Relaxed structures from a DFT study of Ta substituting for Al at the Σ5 (310)[001] symmetric tilt grain boundary in CsCl-type RuAl

They can include metastable forms and reference structures, such as a clean host or a free molecule. Learned potentials proposed many of the starting structures, and made any amorphous part.

A periodic cell (Al77Ru78Ta), relaxed in r2SCAN with the first 24 atoms held:
156
Lattice="8.9491 0 0 0 9.4332 0 0 0 25.0331" pbc="T T T"
Ru 1.492 8.683 0.612
Ru 4.475 8.683 0.612
Ru 7.458 8.683 0.612
Al 0 4.099 0.861
Al 2.983 4.099 0.861
Al 5.966 4.099 0.861
Ru 1.492 5.923 1.692
Ru 4.475 5.923 1.692
Ru 7.458 5.923 1.692
Al 0 0.98 1.961
Al 2.983 0.98 1.961
Al 5.966 0.98 1.961
Al 0 8.631 23.527
Al 2.983 8.631 23.527
Al 5.966 8.631 23.527
Ru 1.492 3.82 23.87
Ru 4.475 3.82 23.87
Ru 7.458 3.82 23.87
Al 0 1.786 24.472
Al 2.983 1.786 24.472
Al 5.966 1.786 24.472
Ru 0 6.539 24.729
Ru 2.983 6.539 24.729
Ru 5.966 6.539 24.729
Ru 1.491 2.957 2.541
Ru 4.475 2.958 2.54
Ru 7.459 2.957 2.541
Al 0 7.747 2.634
Al 2.982 7.748 2.63
Al 5.968 7.748 2.63
Al 0.001 4.806 3.619
Al 2.979 4.804 3.622
Al 5.971 4.804 3.621
Ru 1.492 0.101 3.678
Ru 4.475 0.104 3.669
Ru 7.457 0.101 3.679
Al 0.001 2.025 4.542
Al 2.982 2.025 4.538
Al 5.969 2.025 4.538
Ru 1.492 6.714 4.49
Ru 4.475 6.705 4.476
Ru 7.458 6.714 4.489
Ru 1.49 3.869 5.492
Ru 4.476 3.864 5.48
Ru 7.461 3.869 5.491
Al 0.001 8.557 5.528
Al 3.008 8.556 5.513
Al 5.942 8.555 5.514
Ru 1.497 1.025 6.431
Ru 4.476 1.025 6.426
Ru 7.455 1.025 6.431
Al 0.001 5.787 6.36
Al 2.997 5.782 6.362
Al 5.955 5.782 6.362
Al 0.001 2.859 7.384
Al 3.005 2.861 7.377
Al 5.948 2.861 7.376
Ru 1.517 7.634 7.374
Ru 4.476 7.615 7.407
Ru 7.435 7.634 7.374
Ru 1.509 4.778 8.235
Ru 4.476 4.817 8.245
Ru 7.443 4.778 8.235
Al 0.002 0.107 8.306
Al 2.994 0.105 8.307
Al 5.96 0.105 8.307
Ta 0.002 6.624 9.23
Ru 4.477 1.974 9.344
Al 2.993 6.608 9.3
Al 5.959 6.608 9.299
Ru 1.505 1.972 9.35
Ru 7.449 1.972 9.35
Al 0.002 3.894 10.025
Al 3.001 3.93 10.024
Al 5.953 3.93 10.025
Ru 1.509 8.507 10.217
Ru 4.477 8.48 10.197
Ru 7.444 8.507 10.217
Al 0.003 0.829 11.024
Al 3.01 0.824 11.032
Al 5.944 0.824 11.032
Ru 1.492 5.609 11.344
Ru 7.461 5.61 11.343
Ru 4.476 5.609 11.359
Al 2.995 7.646 11.978
Al 5.958 7.646 11.978
Al 0.002 7.671 11.998
Ru 2.986 2.909 12.233
Ru 5.964 2.908 12.234
Ru 8.947 2.906 12.241
Ru 1.497 0.749 13.142
Ru 7.457 0.748 13.142
Ru 4.477 0.758 13.157
Al 0.002 5.342 13.39
Al 2.985 5.34 13.397
Al 5.968 5.341 13.397
Ru 1.493 3.515 14.235
Ru 4.476 3.516 14.237
Ru 7.458 3.516 14.236
Al 0.002 8.456 14.498
Al 2.984 8.454 14.493
Al 5.968 8.454 14.493
Ru 1.493 6.479 15.076
Ru 4.476 6.479 15.078
Ru 7.46 6.479 15.077
Al 0.002 1.682 15.162
Al 2.986 1.683 15.165
Al 5.967 1.683 15.165
Al 0.002 4.629 16.156
Al 2.984 4.63 16.157
Al 5.968 4.63 16.157
Ru 1.494 9.333 16.218
Ru 4.476 9.332 16.218
Ru 7.459 9.333 16.217
Ru 1.494 2.719 17.015
Ru 4.476 2.719 17.018
Ru 7.459 2.719 17.016
Al 0.002 7.403 17.068
Al 2.985 7.403 17.068
Al 5.968 7.403 17.068
Ru 1.493 5.562 18.02
Ru 4.476 5.562 18.02
Ru 7.459 5.562 18.02
Al 0.001 0.883 18.076
Al 2.985 0.883 18.077
Al 5.967 0.883 18.077
Al 0.001 3.639 18.897
Al 2.983 3.639 18.897
Al 5.968 3.639 18.897
Ru 1.492 8.392 18.956
Ru 4.475 8.392 18.956
Ru 7.458 8.392 18.956
Ru 1.492 1.81 19.935
Ru 4.475 1.81 19.935
Ru 7.458 1.81 19.935
Al 0.001 6.544 19.917
Al 2.984 6.544 19.917
Al 5.967 6.544 19.917
Ru 1.492 4.609 20.765
Ru 4.475 4.609 20.765
Ru 7.458 4.609 20.766
Al 0 9.318 20.823
Al 2.984 9.318 20.823
Al 5.966 9.318 20.823
Al 0 2.827 21.822
Al 2.983 2.827 21.822
Al 5.966 2.827 21.822
Ru 1.492 7.448 21.874
Ru 4.475 7.448 21.874
Ru 7.458 7.448 21.874
Al 0 5.487 22.535
Al 2.983 5.487 22.535
Al 5.966 5.487 22.535
Ru 1.492 0.953 22.702
Ru 4.475 0.953 22.702
Ru 7.458 0.953 22.702

A periodic cell (Al77Ru78Ta), relaxed in r2SCAN with the first 24 atoms held:
156
Lattice="8.9491 0 0 0 9.4332 0 0 0 25.0331" pbc="T T T"
Ru 1.492 8.683 0.612
Ru 4.475 8.683 0.612
Ru 7.458 8.683 0.612
Al 0 4.099 0.861
Al 2.983 4.099 0.861
Al 5.966 4.099 0.861
Ru 1.492 5.923 1.692
Ru 4.475 5.923 1.692
Ru 7.458 5.923 1.692
Al 0 0.98 1.961
Al 2.983 0.98 1.961
Al 5.966 0.98 1.961
Al 0 8.631 23.527
Al 2.983 8.631 23.527
Al 5.966 8.631 23.527
Ru 1.492 3.82 23.87
Ru 4.475 3.82 23.87
Ru 7.458 3.82 23.87
Al 0 1.786 24.472
Al 2.983 1.786 24.472
Al 5.966 1.786 24.472
Ru 0 6.539 24.729
Ru 2.983 6.539 24.729
Ru 5.966 6.539 24.729
Ru 1.491 2.959 2.538
Ru 4.475 2.959 2.537
Ru 7.458 2.959 2.538
Al 0 7.753 2.627
Al 2.984 7.753 2.627
Al 5.966 7.753 2.627
Al 0 4.81 3.616
Al 2.983 4.81 3.616
Al 5.966 4.81 3.616
Ru 1.492 0.104 3.681
Ru 4.475 0.104 3.682
Ru 7.457 0.104 3.681
Al 0.001 2.035 4.53
Al 2.983 2.035 4.53
Al 5.967 2.035 4.53
Ru 1.491 6.72 4.478
Ru 4.474 6.72 4.479
Ru 7.458 6.72 4.478
Ru 1.492 3.876 5.479
Ru 4.475 3.876 5.479
Ru 7.458 3.876 5.479
Al 0 8.556 5.539
Al 2.983 8.555 5.54
Al 5.967 8.555 5.54
Ru 1.493 1.046 6.418
Ru 4.476 1.047 6.418
Ru 7.459 1.046 6.418
Al 0.001 5.799 6.358
Al 2.984 5.8 6.357
Al 5.967 5.8 6.357
Al 0.002 2.894 7.377
Al 2.983 2.894 7.377
Al 5.969 2.894 7.377
Ru 1.491 7.629 7.398
Ru 4.475 7.63 7.396
Ru 7.46 7.629 7.398
Ru 1.493 4.832 8.225
Ru 4.477 4.83 8.221
Ru 7.46 4.832 8.225
Al 0.002 0.123 8.286
Al 2.986 0.122 8.285
Al 5.967 0.122 8.285
Ru 1.493 1.991 9.335
Ru 4.477 1.995 9.337
Ru 7.461 1.991 9.335
Al 0.002 6.611 9.286
Al 2.984 6.613 9.282
Al 5.968 6.613 9.282
Al 0.002 3.95 9.991
Al 2.985 3.952 9.991
Al 5.969 3.952 9.991
Ru 1.493 8.49 10.162
Ru 4.477 8.489 10.162
Ru 7.461 8.49 10.162
Al 0.003 0.82 11.003
Al 2.989 0.816 10.991
Al 5.966 0.816 10.991
Ru 1.494 5.605 11.341
Ru 4.476 5.621 11.314
Ru 7.458 5.605 11.342
Al 0.002 7.661 11.925
Al 2.979 7.668 11.93
Al 5.974 7.668 11.93
Ru 0 2.921 12.192
Ru 3.019 2.908 12.187
Ru 5.929 2.909 12.187
Ru 1.51 0.689 13.117
Ru 4.477 0.745 13.124
Ru 7.444 0.688 13.117
Al 0.002 5.373 13.38
Al 3.019 5.384 13.371
Al 5.933 5.384 13.371
Ru 4.475 3.516 14.207
Ru 1.53 3.551 14.183
Ru 7.42 3.551 14.182
Al 0.002 8.373 14.462
Al 3.007 8.412 14.469
Al 5.945 8.412 14.468
Al 2.996 1.675 15.146
Al 5.956 1.675 15.146
Ru 1.505 6.449 15.098
Ru 7.448 6.449 15.098
Ru 4.476 6.453 15.118
Ta 0.001 1.706 15.174
Al 0.001 4.609 16.148
Al 2.995 4.605 16.155
Al 5.957 4.605 16.155
Ru 1.502 9.287 16.194
Ru 4.476 9.315 16.198
Ru 7.45 9.287 16.194
Ru 1.51 2.715 17.036
Ru 4.476 2.7 17.015
Ru 7.442 2.715 17.035
Al 0.001 7.377 17.077
Al 2.998 7.378 17.087
Al 5.954 7.378 17.087
Ru 1.495 5.54 18.02
Ru 4.476 5.542 18.03
Ru 7.456 5.539 18.02
Al 0.001 0.862 18.069
Al 2.993 0.861 18.067
Al 5.958 0.862 18.068
Al 0.001 3.637 18.911
Al 3.005 3.635 18.924
Al 5.945 3.635 18.925
Ru 1.49 8.386 18.953
Ru 4.475 8.382 18.963
Ru 7.461 8.386 18.953
Ru 1.494 1.802 19.921
Ru 4.475 1.793 19.936
Ru 7.457 1.802 19.921
Al 0.001 6.534 19.912
Al 2.981 6.536 19.918
Al 5.969 6.536 19.918
Ru 1.492 4.603 20.773
Ru 4.475 4.607 20.784
Ru 7.457 4.603 20.772
Al 0 9.316 20.825
Al 2.98 9.312 20.823
Al 5.97 9.312 20.823
Al 0 2.818 21.814
Al 2.983 2.82 21.819
Al 5.967 2.82 21.819
Ru 1.49 7.445 21.874
Ru 4.475 7.445 21.878
Ru 7.459 7.445 21.874
Al 0 5.484 22.536
Al 2.979 5.487 22.54
Al 5.971 5.487 22.54
Ru 1.492 0.952 22.702
Ru 4.475 0.95 22.704
Ru 7.458 0.952 22.702

A periodic cell (Al77Ru78Ta), relaxed in r2SCAN with the first 24 atoms held:
156
Lattice="8.9491 0 0 0 9.4332 0 0 0 25.0331" pbc="T T T"
Ru 1.492 8.683 0.612
Ru 4.475 8.683 0.612
Ru 7.458 8.683 0.612
Al 0 4.099 0.861
Al 2.983 4.099 0.861
Al 5.966 4.099 0.861
Ru 1.492 5.923 1.692
Ru 4.475 5.923 1.692
Ru 7.458 5.923 1.692
Al 0 0.98 1.961
Al 2.983 0.98 1.961
Al 5.966 0.98 1.961
Al 0 8.631 23.527
Al 2.983 8.631 23.527
Al 5.966 8.631 23.527
Ru 1.492 3.82 23.87
Ru 4.475 3.82 23.87
Ru 7.458 3.82 23.87
Al 0 1.786 24.472
Al 2.983 1.786 24.472
Al 5.966 1.786 24.472
Ru 0 6.539 24.729
Ru 2.983 6.539 24.729
Ru 5.966 6.539 24.729
Ru 1.492 2.958 2.537
Ru 4.475 2.958 2.537
Ru 7.458 2.958 2.537
Al 2.983 7.75 2.63
Al 5.967 7.75 2.63
Al 0 7.75 2.63
Al 0.001 4.809 3.618
Al 2.983 4.809 3.617
Al 5.967 4.809 3.617
Ru 1.492 0.1 3.681
Ru 4.475 0.1 3.682
Ru 7.458 0.101 3.682
Al 0.001 2.03 4.531
Al 2.981 2.033 4.527
Al 5.97 2.033 4.527
Ru 1.491 6.716 4.484
Ru 4.475 6.714 4.481
Ru 7.459 6.716 4.484
Ru 1.492 3.871 5.48
Ru 4.476 3.872 5.478
Ru 7.459 3.871 5.48
Al 0.001 8.549 5.545
Al 2.982 8.546 5.543
Al 5.969 8.546 5.543
Ru 1.493 1.039 6.418
Ru 4.476 1.042 6.407
Ru 7.459 1.039 6.418
Al 0.002 5.785 6.365
Al 2.983 5.792 6.365
Al 5.968 5.792 6.365
Al 0.002 2.884 7.381
Al 2.985 2.886 7.373
Al 5.967 2.886 7.373
Ru 1.49 7.619 7.414
Ru 4.476 7.62 7.402
Ru 7.462 7.619 7.414
Ru 1.498 4.811 8.238
Ru 4.477 4.815 8.227
Ru 7.456 4.811 8.237
Al 0.002 0.118 8.279
Al 2.997 0.116 8.27
Al 5.957 0.116 8.27
Ru 1.502 1.97 9.338
Ru 4.477 1.972 9.328
Ru 7.452 1.97 9.338
Al 0.002 6.589 9.264
Al 2.996 6.598 9.281
Al 5.957 6.598 9.281
Al 0.002 3.922 10.001
Al 3.003 3.924 9.998
Al 5.952 3.924 9.998
Ru 1.491 8.483 10.191
Ru 4.477 8.484 10.175
Ru 7.463 8.483 10.191
Al 3.001 0.818 11.011
Al 5.954 0.817 11.011
Al 0.003 0.853 10.994
Ru 1.486 5.618 11.319
Ru 4.477 5.614 11.338
Ru 7.468 5.62 11.318
Ta 0.003 7.65 12.026
Al 3.025 7.654 11.97
Al 5.93 7.655 11.97
Ru 0.002 2.911 12.225
Ru 2.982 2.904 12.218
Ru 5.968 2.904 12.217
Ru 4.477 0.743 13.139
Ru 1.487 0.757 13.134
Ru 7.468 0.757 13.134
Al 0.002 5.268 13.405
Al 2.969 5.337 13.376
Al 5.986 5.337 13.375
Ru 1.504 3.494 14.242
Ru 4.476 3.514 14.218
Ru 7.449 3.494 14.242
Al 0.003 8.491 14.548
Al 2.967 8.452 14.483
Al 5.986 8.453 14.483
Ru 1.482 6.485 15.061
Ru 4.477 6.478 15.056
Ru 7.471 6.486 15.061
Al 0.002 1.685 15.173
Al 2.999 1.677 15.163
Al 5.954 1.677 15.163
Al 2.983 4.635 16.143
Al 5.97 4.635 16.143
Al 0.002 4.63 16.156
Ru 1.505 9.342 16.239
Ru 4.477 9.321 16.209
Ru 7.449 9.342 16.238
Ru 1.497 2.717 17.016
Ru 4.477 2.725 17.012
Ru 7.456 2.718 17.016
Al 0.002 7.397 17.071
Al 2.987 7.393 17.058
Al 5.966 7.393 17.058
Ru 1.495 5.56 18.018
Ru 4.477 5.558 18.012
Ru 7.458 5.56 18.018
Al 0.001 0.89 18.088
Al 2.998 0.888 18.082
Al 5.955 0.888 18.081
Al 0.001 3.638 18.897
Al 2.985 3.64 18.897
Al 5.966 3.64 18.897
Ru 1.494 8.392 18.953
Ru 4.475 8.389 18.952
Ru 7.456 8.392 18.953
Ru 1.494 1.81 19.939
Ru 4.475 1.812 19.94
Ru 7.456 1.811 19.939
Al 0.001 6.544 19.915
Al 2.985 6.543 19.915
Al 5.965 6.543 19.915
Ru 1.492 4.609 20.765
Ru 4.475 4.609 20.765
Ru 7.458 4.609 20.765
Al 0 9.318 20.822
Al 2.985 9.317 20.822
Al 5.965 9.317 20.822
Al 0 2.828 21.822
Al 2.983 2.829 21.825
Al 5.966 2.829 21.825
Ru 1.492 7.449 21.872
Ru 4.475 7.449 21.873
Ru 7.458 7.449 21.872
Al 0 5.488 22.534
Al 2.983 5.488 22.534
Al 5.967 5.488 22.534
Ru 1.492 0.953 22.702
Ru 4.475 0.953 22.702
Ru 7.458 0.953 22.702

A periodic cell (Al77Ru78Ta), relaxed in r2SCAN with the first 24 atoms held:
156
Lattice="8.9491 0 0 0 9.4332 0 0 0 25.0331" pbc="T T T"
Ru 1.492 8.683 0.612
Ru 4.475 8.683 0.612
Ru 7.458 8.683 0.612
Al 0 4.099 0.861
Al 2.983 4.099 0.861
Al 5.966 4.099 0.861
Ru 1.492 5.923 1.692
Ru 4.475 5.923 1.692
Ru 7.458 5.923 1.692
Al 0 0.98 1.961
Al 2.983 0.98 1.961
Al 5.966 0.98 1.961
Al 0 8.631 23.527
Al 2.983 8.631 23.527
Al 5.966 8.631 23.527
Ru 1.492 3.82 23.87
Ru 4.475 3.82 23.87
Ru 7.458 3.82 23.87
Al 0 1.786 24.472
Al 2.983 1.786 24.472
Al 5.966 1.786 24.472
Ru 0 6.539 24.729
Ru 2.983 6.539 24.729
Ru 5.966 6.539 24.729
Ru 1.492 2.959 2.54
Ru 4.475 2.959 2.536
Ru 7.458 2.96 2.54
Al 0 7.75 2.629
Al 2.981 7.752 2.627
Al 5.968 7.753 2.627
Al 0 4.809 3.619
Al 2.982 4.812 3.613
Al 5.969 4.812 3.614
Ru 1.491 0.102 3.68
Ru 4.475 0.103 3.68
Ru 7.458 0.102 3.68
Al 0.001 2.031 4.531
Al 2.982 2.033 4.53
Al 5.968 2.033 4.53
Ru 1.49 6.717 4.481
Ru 4.475 6.721 4.473
Ru 7.459 6.717 4.481
Ru 1.493 3.877 5.484
Ru 4.476 3.876 5.469
Ru 7.458 3.877 5.484
Al 0.001 8.553 5.545
Al 2.982 8.552 5.537
Al 5.968 8.552 5.537
Al 2.992 5.793 6.349
Al 5.96 5.793 6.349
Ru 1.497 1.043 6.419
Ru 4.476 1.042 6.414
Ru 7.455 1.042 6.419
Al 0.001 5.795 6.361
Al 0.001 2.892 7.343
Al 3.005 2.906 7.36
Al 5.948 2.906 7.36
Ru 1.497 7.614 7.402
Ru 4.476 7.612 7.389
Ru 7.454 7.614 7.402
Ru 4.476 4.839 8.245
Al 0.002 0.094 8.273
Al 3.01 0.084 8.273
Al 5.943 0.084 8.273
Ru 1.496 4.833 8.256
Ru 7.458 4.833 8.257
Ru 1.524 1.966 9.277
Ru 4.477 1.994 9.335
Ru 7.43 1.966 9.277
Al 2.996 6.642 9.299
Al 5.957 6.641 9.299
Al 0.002 6.664 9.295
Al 3.013 3.959 10.03
Al 5.94 3.959 10.029
Ta 0.002 3.873 10.11
Ru 1.499 8.521 10.183
Ru 4.477 8.509 10.182
Ru 7.454 8.521 10.183
Al 2.996 0.84 11.005
Al 5.959 0.839 11.005
Al 0.003 0.858 10.973
Ru 1.509 5.692 11.343
Ru 7.444 5.692 11.343
Ru 4.476 5.656 11.355
Al 0.002 7.726 11.971
Al 2.999 7.719 11.976
Al 5.954 7.719 11.976
Ru 2.95 2.911 12.232
Ru 5.997 2.911 12.232
Ru 0.002 2.834 12.378
Ru 1.495 0.684 13.125
Ru 4.477 0.718 13.133
Ru 7.459 0.683 13.125
Al 0.002 5.346 13.372
Al 2.989 5.346 13.383
Al 5.963 5.346 13.383
Ru 4.475 3.5 14.223
Ru 1.51 3.517 14.28
Ru 7.44 3.517 14.279
Al 0.002 8.421 14.504
Al 2.992 8.425 14.506
Al 5.96 8.425 14.506
Ru 1.494 6.449 15.084
Ru 7.458 6.449 15.083
Ru 4.476 6.454 15.089
Al 0.001 1.66 15.168
Al 2.993 1.659 15.158
Al 5.959 1.66 15.158
Al 0.001 4.621 16.175
Al 2.998 4.616 16.173
Al 5.954 4.615 16.173
Ru 1.494 9.318 16.216
Ru 4.476 9.316 16.223
Ru 7.458 9.318 16.216
Ru 1.495 2.704 17.019
Ru 4.476 2.7 17.019
Ru 7.457 2.704 17.019
Al 0.001 7.389 17.075
Al 2.983 7.39 17.077
Al 5.969 7.39 17.077
Ru 1.494 5.551 18.027
Ru 4.476 5.553 18.032
Ru 7.457 5.551 18.027
Al 0.001 0.871 18.078
Al 2.983 0.871 18.08
Al 5.968 0.871 18.08
Al 0.001 3.629 18.899
Al 2.984 3.628 18.901
Al 5.966 3.628 18.901
Ru 1.491 8.385 18.96
Ru 4.475 8.384 18.96
Ru 7.459 8.385 18.96
Ru 1.491 1.803 19.937
Ru 4.475 1.802 19.937
Ru 7.459 1.803 19.937
Al 0.001 6.538 19.92
Al 2.982 6.54 19.923
Al 5.968 6.54 19.923
Ru 1.492 4.603 20.768
Ru 4.475 4.604 20.768
Ru 7.458 4.603 20.768
Al 0 9.313 20.825
Al 2.983 9.313 20.825
Al 5.966 9.313 20.825
Al 0 2.824 21.823
Al 2.984 2.824 21.822
Al 5.966 2.824 21.823
Ru 1.491 7.445 21.877
Ru 4.475 7.445 21.877
Ru 7.458 7.445 21.877
Al 0 5.484 22.536
Al 2.983 5.484 22.536
Al 5.966 5.484 22.536
Ru 1.492 0.951 22.703
Ru 4.475 0.951 22.703
Ru 7.458 0.951 22.703

A periodic cell (Al77Ru78Ta), relaxed in r2SCAN with the first 24 atoms held:
156
Lattice="8.9491 0 0 0 9.4332 0 0 0 25.0331" pbc="T T T"
Ru 1.492 8.683 0.612
Ru 4.475 8.683 0.612
Ru 7.458 8.683 0.612
Al 0 4.099 0.861
Al 2.983 4.099 0.861
Al 5.966 4.099 0.861
Ru 1.492 5.923 1.692
Ru 4.475 5.923 1.692
Ru 7.458 5.923 1.692
Al 0 0.98 1.961
Al 2.983 0.98 1.961
Al 5.966 0.98 1.961
Al 0 8.631 23.527
Al 2.983 8.631 23.527
Al 5.966 8.631 23.527
Ru 1.492 3.82 23.87
Ru 4.475 3.82 23.87
Ru 7.458 3.82 23.87
Al 0 1.786 24.472
Al 2.983 1.786 24.472
Al 5.966 1.786 24.472
Ru 0 6.539 24.729
Ru 2.983 6.539 24.729
Ru 5.966 6.539 24.729
Ru 1.492 2.962 2.534
Ru 4.475 2.962 2.536
Ru 7.458 2.962 2.534
Al 0 7.755 2.624
Al 2.983 7.756 2.623
Al 5.966 7.756 2.623
Al 0.001 4.817 3.612
Al 2.984 4.817 3.612
Al 5.966 4.817 3.612
Ru 1.491 0.11 3.678
Ru 4.475 0.11 3.678
Ru 7.458 0.11 3.678
Al 0.001 2.045 4.525
Al 2.984 2.045 4.525
Al 5.967 2.045 4.525
Ru 1.492 6.728 4.474
Ru 4.475 6.73 4.474
Ru 7.457 6.728 4.474
Ru 1.493 3.889 5.472
Ru 4.476 3.888 5.475
Ru 7.458 3.889 5.472
Al 0.001 8.57 5.532
Al 2.982 8.571 5.529
Al 5.969 8.571 5.53
Ru 1.493 1.065 6.412
Ru 4.476 1.064 6.412
Ru 7.46 1.066 6.412
Al 0.001 5.816 6.351
Al 2.989 5.814 6.354
Al 5.963 5.814 6.354
Al 0.002 2.914 7.372
Al 2.987 2.914 7.374
Al 5.965 2.914 7.374
Ru 1.495 7.651 7.382
Ru 4.476 7.658 7.379
Ru 7.457 7.651 7.383
Ru 1.495 4.85 8.212
Ru 4.477 4.847 8.225
Ru 7.459 4.85 8.212
Al 0.002 0.144 8.278
Al 2.987 0.151 8.278
Al 5.967 0.151 8.278
Al 3.003 6.649 9.248
Al 5.95 6.649 9.249
Al 0.002 6.653 9.249
Ru 1.492 2.022 9.327
Ru 4.478 2.019 9.338
Ru 7.462 2.022 9.328
Al 0.003 3.985 9.998
Al 2.985 3.973 10.002
Al 5.969 3.973 10.002
Ru 1.504 8.526 10.142
Ru 7.45 8.526 10.142
Ru 4.477 8.526 10.155
Al 0.003 0.847 10.981
Al 5.973 0.85 10.997
Al 2.982 0.85 10.997
Ru 4.477 5.638 11.338
Ru 1.498 5.707 11.253
Ru 7.456 5.708 11.252
Al 2.993 7.701 11.926
Al 5.962 7.701 11.927
Al 0.003 7.783 11.915
Ru 0.001 2.924 12.205
Ru 2.993 2.932 12.222
Ru 5.956 2.932 12.221
Ru 1.497 0.723 13.12
Ru 7.458 0.718 13.12
Ru 4.477 0.757 13.123
Ta 0.002 5.367 13.351
Al 2.949 5.364 13.372
Al 6.005 5.363 13.372
Ru 4.476 3.511 14.228
Ru 1.497 3.478 14.261
Ru 7.455 3.477 14.26
Al 0.002 8.384 14.465
Al 2.987 8.403 14.475
Al 5.965 8.403 14.475
Ru 4.477 6.433 15.092
Al 0.002 1.627 15.155
Al 2.998 1.639 15.159
Al 5.955 1.639 15.158
Ru 1.504 6.432 15.187
Ru 7.449 6.432 15.188
Al 0.002 4.567 16.202
Al 2.997 4.577 16.179
Al 5.956 4.577 16.178
Ru 1.494 9.284 16.199
Ru 4.476 9.295 16.201
Ru 7.459 9.284 16.199
Ru 1.496 2.673 17.025
Ru 4.476 2.676 17.023
Ru 7.456 2.673 17.024
Al 0.002 7.39 17.115
Al 3.007 7.391 17.112
Al 5.945 7.391 17.112
Ru 1.495 5.527 18.045
Ru 4.476 5.529 18.035
Ru 7.457 5.527 18.045
Al 0.001 0.839 18.071
Al 2.984 0.841 18.072
Al 5.968 0.841 18.073
Al 0.001 3.604 18.908
Al 2.986 3.607 18.906
Al 5.965 3.607 18.906
Ru 1.495 8.369 18.973
Ru 4.475 8.374 18.982
Ru 7.456 8.369 18.973
Ru 1.491 1.785 19.937
Ru 4.475 1.785 19.935
Ru 7.459 1.785 19.937
Al 0.001 6.526 19.93
Al 2.986 6.524 19.93
Al 5.964 6.524 19.93
Ru 1.492 4.59 20.774
Ru 4.475 4.591 20.774
Ru 7.458 4.59 20.774
Al 0 9.302 20.829
Al 2.981 9.306 20.834
Al 5.969 9.306 20.834
Al 0 2.814 21.822
Al 2.985 2.813 21.82
Al 5.965 2.813 21.82
Ru 1.491 7.437 21.884
Ru 4.475 7.437 21.885
Ru 7.458 7.437 21.884
Al 0 5.477 22.539
Al 2.983 5.476 22.539
Al 5.967 5.476 22.539
Ru 1.491 0.948 22.707
Ru 4.475 0.947 22.707
Ru 7.458 0.948 22.707
